Relaxed structures from a DFT study of O on S's site in free-standing monolayer GaS

They can include metastable forms and reference structures, such as a clean host or a free molecule. Learned potentials proposed many of the starting structures, and made any amorphous part.

A slab (Ga72OS71, charge -1, net moment 1 μB), relaxed in r2SCAN+rVV10:
144
Lattice="21.4627 0 0 -10.7314 18.5873 0 0 0 21" pbc="T T F"
S 0 2.066 8.14
S 3.583 2.053 8.197
S 17.881 2.053 8.195
S -1.78 5.174 8.195
S 1.782 5.174 8.196
S 5.368 5.164 8.247
S 16.097 5.164 8.248
S 0 8.273 8.241
S 10.732 14.455 8.247
S -5.355 17.549 8.242
S 5.356 17.549 8.24
S -8.929 17.557 8.197
S 8.931 17.556 8.195
S 7.152 2.069 8.273
S 10.732 2.066 8.273
S 14.312 2.07 8.272
S 8.943 5.163 8.274
S 12.522 5.164 8.275
S -3.579 8.257 8.273
S 3.58 8.257 8.27
S 7.155 8.26 8.273
S 10.732 8.261 8.281
S 14.309 8.26 8.275
S -5.366 11.359 8.274
S -1.791 11.362 8.264
S 1.791 11.362 8.262
S 5.367 11.358 8.272
S 8.945 11.36 8.273
S 12.52 11.359 8.275
S -7.159 14.457 8.274
S -3.576 14.453 8.265
S 0 14.457 8.275
S 3.576 14.453 8.262
S 7.16 14.457 8.27
S -1.785 17.556 8.265
S 1.785 17.556 8.263
Ga 0 0.013 9.262
Ga 3.574 0.002 9.291
Ga 10.732 0 9.343
Ga 17.89 0.002 9.289
Ga -1.779 3.093 9.262
Ga 1.778 3.092 9.263
Ga 5.327 3.095 9.322
Ga 8.94 3.096 9.35
Ga 12.524 3.096 9.349
Ga 16.137 3.094 9.321
Ga -3.554 6.164 9.321
Ga 0.001 6.192 9.29
Ga 3.556 6.165 9.32
Ga 7.145 6.19 9.34
Ga 14.32 6.19 9.341
Ga -1.783 9.292 9.334
Ga 1.784 9.292 9.333
Ga 5.363 9.292 9.348
Ga -3.577 12.392 9.343
Ga 0 12.385 9.341
Ga 3.578 12.392 9.341
Ga 7.155 12.395 9.348
Ga 10.732 12.404 9.34
Ga -8.959 15.525 9.322
Ga -5.364 15.495 9.335
Ga -1.794 15.493 9.342
Ga 1.795 15.493 9.34
Ga 5.365 15.495 9.332
Ga 8.959 15.524 9.32
Ga -3.581 18.583 9.335
Ga 3.582 18.584 9.333
Ga 10.732 6.191 9.352
Ga -5.362 9.292 9.35
Ga 8.939 9.296 9.351
Ga 12.525 9.296 9.352
Ga -7.154 12.395 9.35
Ga 3.559 0.011 11.734
Ga 17.905 0.01 11.731
Ga -0.001 0.198 11.696
Ga -1.617 3 11.696
Ga 1.618 3.001 11.697
Ga 0.001 6.174 11.733
Ga 7.14 0.003 11.77
Ga 10.732 0.002 11.781
Ga 14.323 0.004 11.767
Ga 5.287 3.088 11.756
Ga 8.928 3.09 11.786
Ga 12.536 3.09 11.785
Ga 16.178 3.087 11.755
Ga -3.527 6.132 11.756
Ga 3.53 6.134 11.755
Ga 7.135 6.184 11.779
Ga 10.732 6.19 11.788
Ga 14.329 6.184 11.78
Ga -5.351 9.284 11.786
Ga -1.784 9.28 11.769
Ga 1.785 9.28 11.768
Ga 5.352 9.284 11.784
Ga 8.939 9.297 11.787
Ga 12.525 9.296 11.788
Ga -7.155 12.408 11.786
Ga -3.578 12.391 11.782
Ga 0.001 12.384 11.778
Ga 3.579 12.391 11.779
Ga 7.156 12.409 11.784
Ga 10.732 12.414 11.779
Ga -5.375 15.5 11.77
Ga -1.795 15.493 11.779
Ga 1.796 15.493 11.777
Ga 5.376 15.5 11.767
Ga -8.973 15.563 11.756
Ga 8.974 15.562 11.754
O -0.001 2.066 12.245
S 3.474 2.066 12.799
S 7.115 2.069 12.834
S 14.349 2.069 12.833
S 17.989 2.064 12.799
S -1.735 5.075 12.8
S 1.738 5.076 12.799
S 5.338 5.147 12.839
S 16.127 5.146 12.838
S -3.56 8.225 12.834
S 0.001 8.235 12.83
S 3.561 8.226 12.833
S -1.788 11.349 12.849
S 1.79 11.349 12.848
S -7.177 14.49 12.834
S -3.585 14.462 12.849
S 0.001 14.457 12.845
S 3.587 14.461 12.847
S 7.177 14.49 12.832
S 10.732 14.49 12.839
S -8.994 17.645 12.799
S -5.388 17.568 12.832
S -1.796 17.56 12.849
S 1.798 17.56 12.848
S 5.389 17.568 12.829
S 8.994 17.643 12.798
S 10.732 2.066 12.855
S 8.934 5.161 12.854
S 12.531 5.16 12.854
S 7.147 8.254 12.853
S 10.732 8.261 12.86
S 14.316 8.254 12.855
S -5.366 11.359 12.856
S 5.367 11.359 12.853
S 8.946 11.369 12.853
S 12.518 11.369 12.855

A slab (Ga72OS71, charge -2), relaxed in r2SCAN+rVV10:
144
Lattice="21.4627 0 0 -10.7314 18.5873 0 0 0 21" pbc="T T F"
S -8.866 17.512 8.053
S 8.859 17.503 8.097
S 0.039 1.992 8.248
S 7.157 8.245 8.227
S 10.751 8.239 8.236
S 3.56 8.252 8.232
S -5.359 11.346 8.246
S 5.342 11.337 8.203
S 8.944 11.336 8.2
S 12.535 11.336 8.217
S 1.767 11.35 8.24
S -7.148 14.439 8.218
S 3.55 14.448 8.225
S 7.115 14.416 8.184
S 10.731 14.442 8.19
S -3.582 14.46 8.237
S -0.016 14.461 8.244
S 5.349 17.546 8.246
S -5.363 17.569 8.24
S 17.949 2.05 8.311
S 3.558 2.096 8.28
S 7.154 2.077 8.263
S 10.752 2.069 8.271
S 14.355 2.067 8.298
S 1.769 5.145 8.322
S 12.555 5.149 8.27
S 16.148 5.14 8.311
S 5.365 5.159 8.254
S 8.96 5.155 8.252
S -3.559 8.237 8.287
S -0.009 8.238 8.294
S 14.336 8.233 8.264
S -1.796 11.352 8.258
S -1.794 17.566 8.252
S 1.781 17.561 8.251
S -1.761 5.123 8.355
Ga -8.948 15.536 9.248
Ga 8.915 15.49 9.232
Ga 10.742 18.41 9.217
Ga 3.528 0 9.28
Ga 7.14 0.008 9.328
Ga 10.729 -0.001 9.332
Ga 5.345 3.098 9.347
Ga 8.949 3.093 9.335
Ga 3.563 6.188 9.337
Ga 7.154 6.184 9.315
Ga 10.757 6.179 9.325
Ga -5.34 9.281 9.339
Ga 1.776 9.281 9.332
Ga 5.351 9.277 9.291
Ga 8.951 9.28 9.29
Ga 12.543 9.278 9.31
Ga -7.152 12.39 9.303
Ga -3.582 12.395 9.32
Ga -0.012 12.391 9.32
Ga 3.564 12.38 9.294
Ga 7.14 12.367 9.266
Ga 10.736 12.386 9.267
Ga -5.381 15.499 9.3
Ga -1.804 15.497 9.318
Ga 1.778 15.491 9.313
Ga 5.356 15.475 9.289
Ga 3.585 18.577 9.339
Ga 7.181 18.559 9.332
Ga 1.732 3.057 9.433
Ga 12.558 3.086 9.353
Ga 16.185 3.07 9.394
Ga -3.526 6.174 9.431
Ga 14.358 6.167 9.356
Ga -1.785 9.284 9.362
Ga -1.691 3.034 9.512
Ga -0.003 6.176 9.451
Ga 21.186 0.045 11.625
Ga 3.458 0.054 11.727
Ga 5.365 9.301 11.725
Ga 8.955 9.286 11.726
Ga 12.542 9.285 11.746
Ga -7.178 12.435 11.738
Ga 3.566 12.388 11.731
Ga 7.137 12.36 11.7
Ga 10.737 12.39 11.7
Ga 8.896 15.439 11.668
Ga -5.412 15.523 11.735
Ga 5.351 15.462 11.727
Ga -9.013 15.618 11.69
Ga 7.106 0.018 11.763
Ga 10.715 0.001 11.769
Ga -1.25 2.34 11.838
Ga 5.315 3.11 11.784
Ga 8.943 3.094 11.772
Ga 12.572 3.083 11.789
Ga 16.266 3.064 11.833
Ga 7.161 6.19 11.751
Ga 10.76 6.181 11.761
Ga 14.371 6.165 11.792
Ga 3.586 6.251 11.767
Ga -5.35 9.314 11.774
Ga -1.79 9.308 11.802
Ga 1.776 9.304 11.769
Ga -3.597 12.419 11.758
Ga -0.015 12.407 11.757
Ga -1.818 15.507 11.755
Ga 1.773 15.496 11.751
Ga 7.152 18.533 11.789
Ga 3.578 18.578 11.773
Ga 1.658 3.204 11.903
Ga -3.462 6.178 11.872
Ga -0.056 6.165 11.9
S 10.717 14.453 12.739
S 14.366 2.05 12.846
S 3.539 2.084 12.847
S 7.142 2.078 12.838
S 10.744 2.065 12.841
S 5.382 5.188 12.836
S 8.959 5.167 12.831
S 12.542 5.157 12.849
S 3.604 8.32 12.834
S 7.164 8.27 12.801
S 10.742 8.259 12.813
S 14.319 8.26 12.834
S -5.396 11.404 12.824
S -1.806 11.406 12.839
S 1.783 11.388 12.822
S 5.361 11.355 12.799
S 8.946 11.355 12.778
S 12.512 11.36 12.802
S 3.556 14.445 12.809
S 7.121 14.388 12.78
S -7.22 14.514 12.78
S -3.616 14.491 12.821
S -0.023 14.478 12.824
S 8.867 17.383 12.827
S 5.328 17.497 12.831
S -5.443 17.587 12.793
S -1.824 17.568 12.832
S 1.767 17.551 12.838
S -9.101 17.672 12.758
S 18.019 1.971 12.879
O 0.174 2.853 12.852
S 16.138 5.147 12.882
S -1.782 5.192 12.947
S 1.87 5.303 12.9
S -3.592 8.322 12.874
S 0.009 8.327 12.872

A slab (Ga72OS71, charge -2), relaxed in r2SCAN+rVV10:
144
Lattice="21.4627 0 0 -10.7314 18.5873 0 0 0 21" pbc="T T F"
S -1.775 5.228 8.086
S -8.872 17.528 8.068
S 17.89 2.044 8.244
S 0.008 2.066 8.174
S 3.593 2.068 8.175
S 7.168 2.065 8.214
S 10.742 2.06 8.239
S 1.799 5.175 8.175
S 5.379 5.17 8.208
S 8.958 5.166 8.228
S 12.535 5.159 8.244
S -3.58 8.255 8.246
S 0.008 8.276 8.215
S 3.584 8.272 8.214
S 7.165 8.271 8.227
S 10.742 8.265 8.241
S 14.317 8.257 8.247
S -1.792 11.361 8.231
S 1.79 11.367 8.235
S 5.366 11.368 8.237
S 8.947 11.371 8.242
S 12.522 11.365 8.246
S -7.16 14.454 8.244
S -3.576 14.452 8.229
S 0 14.456 8.244
S -5.347 17.553 8.213
S -1.78 17.552 8.235
S 8.929 17.565 8.239
S 14.319 2.057 8.27
S 16.112 5.141 8.257
S -5.369 11.356 8.25
S 3.578 14.462 8.254
S 7.152 14.467 8.268
S 10.72 14.478 8.255
S 1.795 17.552 8.254
S 5.383 17.563 8.297
Ga 7.151 0 9.296
Ga 1.775 3.089 9.262
Ga 5.352 3.089 9.274
Ga 8.946 3.094 9.3
Ga 12.534 3.089 9.324
Ga -1.766 3.152 9.311
Ga -3.512 6.152 9.295
Ga -0.016 6.172 9.258
Ga 3.564 6.188 9.274
Ga 7.157 6.196 9.291
Ga 10.746 6.194 9.309
Ga 14.337 6.183 9.319
Ga -5.352 9.286 9.324
Ga -1.783 9.284 9.3
Ga 1.788 9.29 9.297
Ga 5.364 9.297 9.299
Ga 8.949 9.306 9.308
Ga 12.533 9.3 9.317
Ga -7.153 12.405 9.324
Ga -3.577 12.391 9.312
Ga -0.004 12.386 9.31
Ga 3.576 12.396 9.317
Ga 7.154 12.405 9.322
Ga 10.735 12.42 9.317
Ga -5.37 15.498 9.298
Ga -1.795 15.488 9.309
Ga 1.789 15.489 9.325
Ga 5.368 15.503 9.347
Ga 8.942 15.541 9.349
Ga -8.948 15.57 9.289
Ga -10.663 18.567 9.311
Ga -7.186 18.582 9.252
Ga 0.004 18.582 9.317
Ga 3.592 18.58 9.347
Ga 17.95 0.031 9.402
Ga 16.143 3.07 9.351
Ga 3.476 0.018 11.704
Ga 7.119 0.004 11.731
Ga 21.172 0.413 11.695
Ga 19.892 2.651 11.696
Ga 1.751 3.081 11.712
Ga 5.34 3.089 11.71
Ga 8.934 3.09 11.736
Ga -3.464 6.059 11.74
Ga -0.03 6.106 11.71
Ga 3.558 6.18 11.71
Ga 7.153 6.195 11.727
Ga 10.745 6.193 11.745
Ga -1.785 9.262 11.736
Ga 1.775 9.263 11.732
Ga 5.355 9.289 11.735
Ga 8.948 9.305 11.744
Ga -3.585 12.388 11.75
Ga -0.015 12.375 11.747
Ga -5.394 15.509 11.733
Ga -1.812 15.485 11.747
Ga -9.009 15.661 11.735
Ga 17.928 0.018 11.846
Ga 12.521 3.083 11.759
Ga 16.142 3.057 11.794
Ga 14.343 6.181 11.754
Ga -5.341 9.266 11.76
Ga 12.535 9.302 11.754
Ga -7.167 12.427 11.758
Ga 3.563 12.379 11.754
Ga 7.141 12.397 11.757
Ga 10.736 12.426 11.751
Ga 1.774 15.481 11.763
Ga 5.353 15.489 11.783
Ga 8.928 15.544 11.792
Ga -0.018 18.58 11.754
Ga 3.571 18.574 11.783
O 0.264 2.227 12.383
S 3.576 2.075 12.782
S 7.141 2.072 12.799
S 10.712 2.063 12.822
S 14.283 2.057 12.843
S -1.714 4.98 12.779
S 1.8 5.162 12.786
S 5.366 5.163 12.782
S 8.945 5.164 12.805
S 12.529 5.162 12.821
S 16.126 5.155 12.815
S -3.551 8.196 12.792
S -0.004 8.213 12.782
S 3.577 8.248 12.8
S 7.156 8.261 12.804
S 10.737 8.263 12.816
S 14.316 8.254 12.828
S -1.8 11.339 12.816
S 1.772 11.334 12.813
S 5.354 11.342 12.822
S -5.371 11.357 12.819
S 8.947 11.366 12.819
S 12.518 11.367 12.827
S -0.025 14.443 12.821
S 3.55 14.434 12.839
S 7.133 14.433 12.842
S -7.201 14.514 12.788
S -3.602 14.459 12.816
S 10.74 14.484 12.81
S 1.755 17.542 12.839
S -5.414 17.577 12.778
S -1.821 17.553 12.813
S -9.072 17.713 12.777
S 17.854 2.058 12.923
S 5.323 17.53 12.863
S 8.914 17.515 12.932

A slab (Ga72OS71, charge -2), relaxed in r2SCAN+rVV10:
144
Lattice="21.4627 0 0 -10.7314 18.5873 0 0 0 21" pbc="T T F"
S 0.02 2.054 8.099
S -1.76 5.222 8.148
S 17.849 2.014 8.152
S 14.26 2.057 8.246
S 16.057 5.186 8.246
S -3.594 8.304 8.248
S 3.612 2.055 8.252
S 7.162 2.062 8.308
S 10.718 2.064 8.313
S 1.792 5.156 8.266
S 5.368 5.158 8.305
S 8.936 5.162 8.319
S 12.498 5.159 8.305
S 0.004 8.279 8.294
S 3.578 8.254 8.315
S 7.153 8.259 8.326
S 10.727 8.263 8.325
S 14.301 8.281 8.306
S -5.371 11.37 8.314
S -1.784 11.364 8.306
S 1.795 11.362 8.304
S 5.369 11.357 8.326
S 8.944 11.361 8.326
S 12.517 11.365 8.319
S 3.577 14.45 8.305
S -7.148 14.451 8.308
S -3.568 14.452 8.304
S 0.004 14.454 8.309
S 7.161 14.46 8.315
S 10.737 14.457 8.305
S -8.916 17.53 8.252
S -5.34 17.54 8.282
S -1.78 17.548 8.304
S 1.785 17.547 8.305
S 5.352 17.543 8.293
S 8.95 17.556 8.266
Ga 0.014 0.135 9.242
Ga 1.68 3.018 9.243
Ga 3.576 0.001 9.321
Ga 17.9 0.05 9.318
Ga 16.155 3.098 9.314
Ga 17.916 6.138 9.317
Ga -0.035 6.158 9.317
Ga 14.315 0.03 9.359
Ga 5.342 3.077 9.365
Ga 8.938 3.09 9.39
Ga 12.536 3.08 9.375
Ga 3.546 6.16 9.366
Ga 7.141 6.183 9.391
Ga 10.73 6.187 9.39
Ga 14.31 6.194 9.351
Ga -5.341 9.286 9.375
Ga -1.812 9.271 9.359
Ga 1.776 9.288 9.374
Ga 5.354 9.285 9.394
Ga 8.941 9.295 9.398
Ga 12.527 9.298 9.39
Ga -7.15 12.399 9.39
Ga -3.572 12.386 9.38
Ga 0.001 12.385 9.38
Ga 3.573 12.394 9.387
Ga 7.156 12.406 9.394
Ga 10.735 12.409 9.391
Ga -8.937 15.52 9.365
Ga -5.359 15.49 9.371
Ga -1.784 15.486 9.38
Ga 1.794 15.491 9.38
Ga 5.364 15.503 9.374
Ga 8.958 15.535 9.366
Ga -3.574 18.581 9.371
Ga 0.006 18.585 9.379
Ga 18.893 3.551 9.695
Ga 0.046 0.182 11.693
Ga 1.654 2.967 11.694
Ga 16.235 3.078 11.731
Ga -3.49 6.091 11.735
Ga 3.579 -0.001 11.763
Ga 10.743 0 11.817
Ga 14.328 0.038 11.802
Ga 17.913 0.041 11.763
Ga -1.499 2.932 11.778
Ga 5.316 3.08 11.8
Ga 8.935 3.088 11.824
Ga 12.564 3.077 11.816
Ga 3.532 6.131 11.802
Ga -0.022 6.151 11.763
Ga 7.14 6.179 11.827
Ga 10.742 6.184 11.825
Ga 14.34 6.177 11.785
Ga -5.326 9.266 11.817
Ga -1.812 9.258 11.802
Ga 1.777 9.277 11.807
Ga 5.35 9.276 11.83
Ga 8.943 9.293 11.834
Ga 12.536 9.29 11.826
Ga -7.149 12.403 11.824
Ga -3.572 12.381 11.817
Ga 0.001 12.381 11.816
Ga 3.575 12.393 11.823
Ga 7.162 12.414 11.83
Ga 10.739 12.412 11.827
Ga -8.952 15.541 11.8
Ga -5.363 15.492 11.808
Ga -1.784 15.487 11.817
Ga 1.798 15.493 11.816
Ga 5.375 15.508 11.807
Ga 8.976 15.561 11.802
Ga -3.578 18.583 11.808
O 0.138 1.985 12.374
S 3.509 2.05 12.84
S 1.744 5.055 12.821
S 16.138 5.139 12.812
S -8.964 17.622 12.839
S 9.014 17.648 12.821
S 17.968 2.048 12.881
S 7.129 2.06 12.881
S 10.735 2.065 12.886
S 14.331 2.066 12.897
S -1.732 5.101 12.883
S 5.347 5.143 12.888
S 8.94 5.157 12.898
S 12.539 5.158 12.878
S -3.566 8.243 12.9
S -0.001 8.235 12.855
S 3.558 8.221 12.881
S 14.322 8.247 12.878
S 7.15 8.253 12.901
S 10.736 8.258 12.898
S -1.783 11.345 12.88
S 1.791 11.349 12.892
S -5.364 11.356 12.886
S 5.368 11.358 12.894
S 8.948 11.367 12.901
S 12.524 11.364 12.898
S -7.162 14.481 12.881
S -3.575 14.454 12.887
S 0.007 14.453 12.887
S 3.587 14.46 12.892
S 7.18 14.494 12.88
S 10.74 14.483 12.888
S -5.368 17.556 12.874
S -1.786 17.554 12.887
S 1.803 17.556 12.879
S 5.388 17.568 12.855

A slab (Ga72OS71, charge -1, net moment 1 μB), relaxed in HSE06:
144
Lattice="21.5908 0 0 -10.7954 18.6982 0 0 0 21" pbc="T T F"
S -0.001 2.077 8.142
S 3.603 2.063 8.19
S 17.988 2.064 8.189
S -1.79 5.206 8.189
S 1.79 5.205 8.19
S 5.398 5.194 8.24
S 16.193 5.194 8.241
S 0 8.323 8.235
S 10.796 14.543 8.242
S -8.981 17.662 8.19
S -5.387 17.653 8.236
S 5.387 17.653 8.234
S 8.983 17.662 8.19
S 7.193 2.081 8.265
S 10.795 2.079 8.264
S 14.398 2.082 8.265
S 8.995 5.194 8.266
S 12.596 5.194 8.266
S -3.6 8.305 8.267
S 3.6 8.305 8.265
S 7.197 8.309 8.266
S 10.795 8.31 8.273
S 14.394 8.309 8.268
S -5.399 11.426 8.265
S -1.802 11.429 8.256
S 1.802 11.429 8.255
S 5.399 11.426 8.264
S 8.997 11.428 8.266
S 12.594 11.427 8.268
S -7.203 14.544 8.267
S -3.598 14.539 8.256
S 0 14.543 8.264
S 3.598 14.54 8.254
S 7.203 14.544 8.265
S -1.796 17.66 8.255
S 1.796 17.66 8.254
Ga 0.001 0.008 9.255
Ga 3.595 0.002 9.278
Ga 10.796 0 9.324
Ga 17.996 0.002 9.276
Ga -1.792 3.113 9.254
Ga 1.791 3.111 9.252
Ga 5.357 3.112 9.306
Ga 8.992 3.113 9.332
Ga 12.599 3.114 9.332
Ga 16.234 3.112 9.307
Ga -3.574 6.199 9.308
Ga 0 6.229 9.277
Ga 3.575 6.199 9.306
Ga 7.186 6.226 9.323
Ga 10.795 6.228 9.334
Ga 14.405 6.226 9.324
Ga -5.394 9.347 9.334
Ga -1.794 9.347 9.319
Ga 1.794 9.347 9.318
Ga 5.393 9.347 9.332
Ga 8.992 9.351 9.334
Ga 12.598 9.351 9.335
Ga -7.196 12.47 9.334
Ga -3.598 12.466 9.326
Ga 0 12.46 9.323
Ga 3.599 12.466 9.324
Ga 7.197 12.47 9.332
Ga 10.795 12.478 9.324
Ga -9.014 15.62 9.308
Ga -5.397 15.587 9.319
Ga -1.804 15.585 9.323
Ga 1.804 15.585 9.322
Ga 5.398 15.588 9.317
Ga 9.013 15.619 9.307
Ga -3.603 18.695 9.318
Ga 3.603 18.695 9.317
Ga 3.579 0.012 11.745
Ga 18.013 0.012 11.743
Ga 0 0.201 11.715
Ga -1.626 3.016 11.714
Ga 1.626 3.016 11.711
Ga 0.001 6.21 11.744
Ga 7.184 0.003 11.777
Ga 10.796 0.001 11.786
Ga 14.408 0.004 11.776
Ga 5.319 3.106 11.765
Ga 8.982 3.108 11.792
Ga 12.609 3.108 11.792
Ga 16.272 3.105 11.765
Ga -3.548 6.168 11.766
Ga 3.549 6.169 11.765
Ga 7.177 6.221 11.786
Ga 10.795 6.227 11.794
Ga 14.414 6.221 11.787
Ga -5.383 9.34 11.794
Ga -1.795 9.335 11.778
Ga 1.796 9.336 11.777
Ga 5.383 9.34 11.792
Ga 8.991 9.352 11.794
Ga 12.599 9.351 11.795
Ga -7.197 12.482 11.794
Ga -3.6 12.465 11.789
Ga 0 12.458 11.784
Ga 3.6 12.465 11.787
Ga 7.197 12.482 11.792
Ga 10.795 12.489 11.787
Ga -5.408 15.592 11.778
Ga -1.805 15.585 11.784
Ga 1.806 15.585 11.783
Ga 5.408 15.592 11.776
Ga -9.027 15.657 11.767
Ga 9.027 15.656 11.765
O 0.001 2.079 12.244
S 3.5 2.077 12.804
S 7.16 2.081 12.832
S 14.431 2.08 12.832
S 18.091 2.076 12.804
S -1.747 5.107 12.805
S 1.748 5.108 12.803
S 5.37 5.178 12.839
S 16.221 5.177 12.839
S -3.583 8.276 12.834
S 0.001 8.285 12.832
S 3.583 8.277 12.832
S -1.799 11.418 12.847
S 1.8 11.418 12.847
S -3.606 14.548 12.847
S 0 14.543 12.843
S 3.607 14.548 12.846
S -7.219 14.574 12.834
S 7.218 14.573 12.833
S 10.795 14.576 12.84
S -9.045 17.748 12.805
S -5.419 17.672 12.832
S -1.806 17.664 12.847
S 1.807 17.664 12.846
S 5.42 17.672 12.83
S 9.045 17.746 12.804
S 10.795 2.078 12.853
S 8.986 5.191 12.852
S 12.604 5.191 12.852
S 7.19 8.303 12.852
S 10.795 8.31 12.858
S 14.401 8.303 12.853
S -5.398 11.427 12.855
S 5.398 11.426 12.853
S 8.998 11.436 12.852
S 12.592 11.436 12.853

A slab (Ga72OS71), relaxed in rev-vdW-DF2:
144
Lattice="21.6599 0 0 -10.83 18.7581 0 0 0 21" pbc="T T F"
S 0 2.084 8.081
S 3.62 2.081 8.205
S 18.04 2.081 8.203
S -1.807 5.221 8.203
S 1.807 5.22 8.203
S 0 8.35 8.23
S -9.017 17.709 8.204
S -5.404 17.709 8.232
S 5.404 17.71 8.228
S 9.018 17.709 8.202
S 7.22 2.087 8.262
S 10.83 2.088 8.272
S 14.439 2.087 8.26
S 5.419 5.212 8.253
S 9.026 5.212 8.275
S 12.634 5.212 8.275
S 16.242 5.213 8.252
S -3.612 8.336 8.261
S 3.613 8.336 8.26
S 7.222 8.337 8.274
S 10.831 8.337 8.281
S 14.439 8.337 8.275
S -5.418 11.461 8.272
S -1.807 11.466 8.258
S 1.806 11.466 8.256
S 5.418 11.461 8.269
S 9.026 11.461 8.273
S 12.635 11.461 8.275
S -7.222 14.588 8.262
S -3.609 14.587 8.258
S -0.001 14.59 8.26
S 3.608 14.587 8.255
S 7.222 14.588 8.259
S 10.831 14.585 8.251
S -1.802 17.716 8.258
S 1.801 17.716 8.256
Ga 0 0.036 9.239
Ga -1.773 3.109 9.239
Ga 1.774 3.108 9.24
Ga 5.4 3.123 9.334
Ga 16.26 3.123 9.333
Ga -3.599 6.241 9.333
Ga 3.6 6.241 9.333
Ga 0 6.256 9.301
Ga -1.801 9.378 9.341
Ga 1.801 9.379 9.34
Ga 0 12.505 9.35
Ga -9.029 15.646 9.333
Ga -5.413 15.635 9.343
Ga 1.806 15.632 9.349
Ga 5.413 15.635 9.339
Ga 9.03 15.647 9.331
Ga -7.217 18.756 9.304
Ga -3.612 18.755 9.343
Ga 3.612 18.755 9.34
Ga 7.217 18.756 9.3
Ga 10.83 -0.001 9.354
Ga 9.021 3.125 9.363
Ga 12.639 3.125 9.362
Ga 7.216 6.25 9.36
Ga 10.83 6.251 9.37
Ga 14.444 6.25 9.361
Ga -5.412 9.376 9.363
Ga 5.413 9.376 9.36
Ga 9.024 9.379 9.369
Ga 12.636 9.379 9.37
Ga -7.221 12.509 9.363
Ga -3.609 12.506 9.355
Ga 3.609 12.506 9.352
Ga 7.221 12.509 9.359
Ga 10.83 12.51 9.359
Ga -1.806 15.632 9.351
Ga -0.001 0.189 11.702
Ga -1.641 3.033 11.702
Ga 1.641 3.032 11.703
Ga 3.601 0.005 11.764
Ga 7.208 0 11.803
Ga 10.83 0 11.814
Ga 14.452 0 11.8
Ga 18.059 0.005 11.76
Ga 5.354 3.121 11.796
Ga 9.008 3.124 11.823
Ga 12.651 3.124 11.822
Ga 16.306 3.121 11.794
Ga -3.575 6.202 11.794
Ga 0 6.243 11.761
Ga 3.575 6.202 11.794
Ga 7.206 6.245 11.821
Ga 10.83 6.249 11.83
Ga 14.454 6.245 11.821
Ga -5.404 9.366 11.823
Ga -1.799 9.369 11.801
Ga 1.799 9.369 11.8
Ga 5.404 9.367 11.82
Ga 9.022 9.381 11.829
Ga 12.638 9.381 11.83
Ga -7.226 12.521 11.823
Ga -3.61 12.506 11.815
Ga 0 12.502 11.81
Ga 3.61 12.506 11.812
Ga 7.226 12.521 11.82
Ga 10.83 12.521 11.82
Ga -5.421 15.642 11.803
Ga -1.808 15.634 11.811
Ga 1.808 15.634 11.809
Ga 5.421 15.643 11.799
Ga -9.051 15.688 11.795
Ga 9.051 15.688 11.792
O 0 2.085 12.237
S 3.496 2.082 12.84
S 18.164 2.081 12.838
S -1.745 5.113 12.839
S 1.746 5.114 12.839
S -9.081 17.816 12.84
S 9.079 17.815 12.839
S 7.175 2.085 12.89
S 10.83 2.084 12.906
S 14.485 2.084 12.888
S 5.388 5.196 12.897
S 9.015 5.207 12.915
S 12.645 5.207 12.915
S 16.272 5.195 12.897
S -3.587 8.298 12.889
S 0.001 8.312 12.885
S 3.588 8.298 12.887
S 7.212 8.331 12.914
S 10.83 8.337 12.919
S 14.448 8.33 12.915
S -5.415 11.463 12.907
S -1.804 11.454 12.899
S 1.805 11.454 12.898
S 5.415 11.464 12.904
S 9.026 11.474 12.913
S 12.633 11.474 12.915
S -7.243 14.629 12.889
S -3.618 14.595 12.9
S 0.001 14.59 12.899
S 3.619 14.595 12.897
S 7.242 14.629 12.886
S 10.829 14.62 12.896
S -5.437 17.729 12.887
S -1.813 17.721 12.9
S 1.814 17.721 12.898
S 5.437 17.729 12.884
